Relaxed point defects in ScNiGa2 (Cmcm)

Each is one defect in a periodic cell, named by the atoms that it adds and removes. Nearby atoms may have rearranged, and its site needn't be the most stable one. Unless it was free, the lattice is the bulk crystal's, which may come from another functional.

One interstitial H atom (Ga8HNi4Sc4), relaxed in r2SCAN with the lattice free:
17
Lattice="-2.02 -4.7616 -0.0101 8.0824 9.5083 -6.384 16.1661 19.0436 0.0413" pbc="T T T"
Ga 12.301 12.931 -6.097
Ga 20.183 22.478 -6.074
H 8.158 8.697 -5.923
Sc 6.139 5.564 -4.768
Ni 8.157 7.579 -4.833
Sc 14.217 15.006 -4.79
Ni 16.246 17.069 -4.749
Ga 4.114 3.479 -3.535
Ga 12.207 12.979 -3.521
Ga 10.19 10.862 -2.867
Ga 18.251 20.35 -2.839
Ni 6.134 6.737 -1.618
Sc 8.165 8.833 -1.647
Ni 14.227 16.253 -1.577
Sc 16.239 18.325 -1.582
Ga 2.107 1.282 -0.345
Ga 10.173 10.842 -0.313
